Relaxed structures from a DFT study of W substituting for Ru at the Σ5 (310)[001] symmetric tilt grain boundary in CsCl-type RuAl

They can include metastable forms and reference structures, such as a clean host or a free molecule. Learned potentials proposed many of the starting structures, and made any amorphous part.

A bicrystal and its third vector (Al78Ru77W), relaxed in r2SCAN:
156
Lattice="8.9491 0 0 0 9.4332 0.0077 0.0001 0.0205 25.0809" pbc="T T T"
Ru 1.492 8.68 0.612
Ru 4.476 8.68 0.611
Ru 7.459 8.68 0.612
Al 0.001 4.094 0.86
Al 2.985 4.095 0.859
Al 5.967 4.095 0.859
Ru 1.493 5.921 1.694
Ru 4.476 5.921 1.695
Ru 7.46 5.921 1.694
Al 0.001 0.98 1.963
Al 2.984 0.979 1.962
Al 5.968 0.979 1.962
Ru 1.493 2.959 2.539
Ru 4.476 2.959 2.538
Ru 7.459 2.959 2.539
Al 0.001 7.751 2.632
Al 2.983 7.751 2.631
Al 5.969 7.751 2.631
Al 0.001 4.804 3.624
Al 2.984 4.802 3.625
Al 5.968 4.802 3.625
Ru 1.493 0.102 3.689
Ru 4.476 0.101 3.687
Ru 7.459 0.102 3.689
Al 0.001 2.033 4.539
Al 2.986 2.032 4.539
Al 5.966 2.031 4.539
Ru 1.492 6.714 4.483
Ru 4.476 6.714 4.481
Ru 7.459 6.714 4.483
Ru 1.492 3.871 5.494
Ru 4.476 3.873 5.492
Ru 7.459 3.871 5.494
Al 0.001 8.547 5.554
Al 2.985 8.548 5.552
Al 5.966 8.548 5.552
Ru 1.493 1.04 6.429
Ru 4.476 1.04 6.429
Ru 7.459 1.04 6.43
Al 0.001 5.8 6.37
Al 2.985 5.802 6.365
Al 5.967 5.802 6.365
Al 0.001 2.885 7.396
Al 2.984 2.885 7.391
Al 5.968 2.885 7.391
Ru 1.494 7.625 7.421
Ru 4.476 7.627 7.418
Ru 7.457 7.625 7.421
Ru 1.497 4.829 8.236
Ru 4.476 4.826 8.23
Ru 7.455 4.829 8.236
Al 0.001 0.12 8.301
Al 2.986 0.124 8.306
Al 5.966 0.124 8.307
Al 0.001 6.609 9.307
Al 2.992 6.606 9.305
Al 5.959 6.606 9.305
Ru 1.497 1.992 9.372
Ru 4.476 1.984 9.351
Ru 7.454 1.992 9.372
Al 2.993 3.948 10.002
Al 5.958 3.948 10.002
Al 0.001 3.953 9.99
Ru 1.507 8.478 10.19
Ru 4.476 8.491 10.195
Ru 7.444 8.478 10.19
Al 0.001 0.765 10.979
Al 2.992 0.831 11.042
Al 5.959 0.831 11.042
Ru 1.494 5.589 11.355
Ru 4.476 5.599 11.359
Ru 7.457 5.589 11.355
Al 0.001 7.657 11.95
Al 2.992 7.648 11.966
Al 5.959 7.648 11.966
Ru 2.945 2.96 12.211
Ru 6.006 2.96 12.212
W 0 2.894 12.423
Ru 1.473 0.772 13.131
Ru 7.478 0.772 13.131
Ru 4.475 0.786 13.161
Al 2.992 5.385 13.418
Al 5.959 5.385 13.418
Al 0.001 5.468 13.445
Ru 4.476 3.55 14.219
Ru 1.486 3.596 14.288
Ru 7.465 3.596 14.289
Al 0.001 8.477 14.495
Al 2.999 8.487 14.501
Al 5.952 8.487 14.501
Ru 1.507 6.52 15.123
Ru 4.475 6.515 15.124
Ru 7.444 6.52 15.123
Al 0.001 1.718 15.194
Al 2.992 1.72 15.164
Al 5.958 1.72 15.164
Al 0.001 4.686 16.207
Al 3.006 4.672 16.199
Al 5.945 4.672 16.199
Ru 1.494 9.372 16.226
Ru 4.475 9.37 16.24
Ru 7.457 9.372 16.226
Ru 1.495 2.758 17.041
Ru 4.476 2.753 17.04
Ru 7.456 2.758 17.041
Al 0.001 7.446 17.099
Al 2.985 7.449 17.107
Al 5.967 7.449 17.107
Al 0.001 0.92 18.099
Al 2.982 0.919 18.102
Al 5.969 0.919 18.102
Ru 1.497 5.599 18.064
Ru 4.476 5.602 18.071
Ru 7.454 5.599 18.064
Al 0.001 3.675 18.931
Al 2.985 3.669 18.934
Al 5.967 3.669 18.934
Ru 1.49 8.432 18.988
Ru 4.476 8.433 18.991
Ru 7.461 8.432 18.988
Ru 1.489 1.843 19.973
Ru 4.476 1.841 19.972
Ru 7.463 1.843 19.973
Al 0.001 6.582 19.957
Al 2.982 6.588 19.962
Al 5.969 6.588 19.962
Ru 1.494 4.646 20.807
Ru 4.476 4.646 20.805
Ru 7.458 4.646 20.807
Al 0.001 9.347 20.864
Al 2.983 9.349 20.862
Al 5.968 9.349 20.862
Al 0.001 2.864 21.864
Al 2.984 2.862 21.86
Al 5.967 2.862 21.86
Ru 1.493 7.483 21.923
Ru 4.476 7.483 21.925
Ru 7.459 7.483 21.923
Al 0.001 5.52 22.579
Al 2.985 5.519 22.58
Al 5.966 5.519 22.58
Ru 1.493 0.989 22.744
Ru 4.476 0.989 22.744
Ru 7.459 0.989 22.744
Al 0.001 8.67 23.575
Al 2.983 8.67 23.575
Al 5.969 8.67 23.575
Ru 1.493 3.851 23.914
Ru 4.476 3.85 23.913
Ru 7.459 3.851 23.914
Al 0.001 1.819 24.519
Al 2.985 1.819 24.519
Al 5.967 1.819 24.519
Ru 0.002 6.576 24.776
Ru 2.987 6.577 24.776
Ru 5.966 6.577 24.776
